Relaxed crystal structures

BiAl(BO3)2 (C2), relaxed in r2SCAN:
{"group": "C2", "cell": {"a": 7.521, "b": 5.416, "c": 6.883, "beta": 105.89}, "sites": [["Bi", "2a", 0, 0, 0], ["Al", "2b", 0, 0.7325, 0.5], ["B", "4c", 0.2474, 0.5785, 0.2807], ["O", "4c", 0.1011, 0.9245, 0.7102], ["O", "4c", 0.1571, 0.5525, 0.4228], ["O", "4c", 0.2059, 0.7332, 0.1169]]}

BiAl(BO3)2 (R-3), relaxed in r2SCAN:
{"group": "R-3", "cell": {"a": 4.777, "c": 15.467}, "sites": [["Bi", "3a", 0, 0, 0], ["Al", "3b", 0, 0, 0.5], ["B", "6c", 0, 0, 0.2361], ["O", "18f", 0.0555, 0.3114, 0.239]]}

Al2Te4O11 (P21/c), relaxed in r2SCAN:
{"group": "P2_1/c", "cell": {"a": 6.89, "b": 7.521, "c": 9.578, "beta": 100.2}, "sites": [["Al", "4e", 0.182, 0.0026, 0.6136], ["Te", "4e", 0.176, 0.6436, 0.4143], ["Te", "4e", 0.3525, 0.1386, 0.3212], ["O", "2a", 0, 0, 0], ["O", "4e", 0.0347, 0.6298, 0.2309], ["O", "4e", 0.0585, 0.6353, 0.9508], ["O", "4e", 0.2894, 0.1222, 0.7816], ["O", "4e", 0.3302, 0.1462, 0.5126], ["O", "4e", 0.3724, 0.6799, 0.1499]]}

SrAl2As2O7 (R-3c), relaxed in r2SCAN:
{"group": "R-3c", "cell": {"a": 5.214, "c": 46.836}, "sites": [["Sr", "6b", 0, 0, 0], ["Al", "12c", 0, 0, 0.2138], ["As", "12c", 0, 0, 0.1145], ["O", "6a", 0, 0, 0.25], ["O", "36f", 0.5935, 0.9877, 0.0329]]}
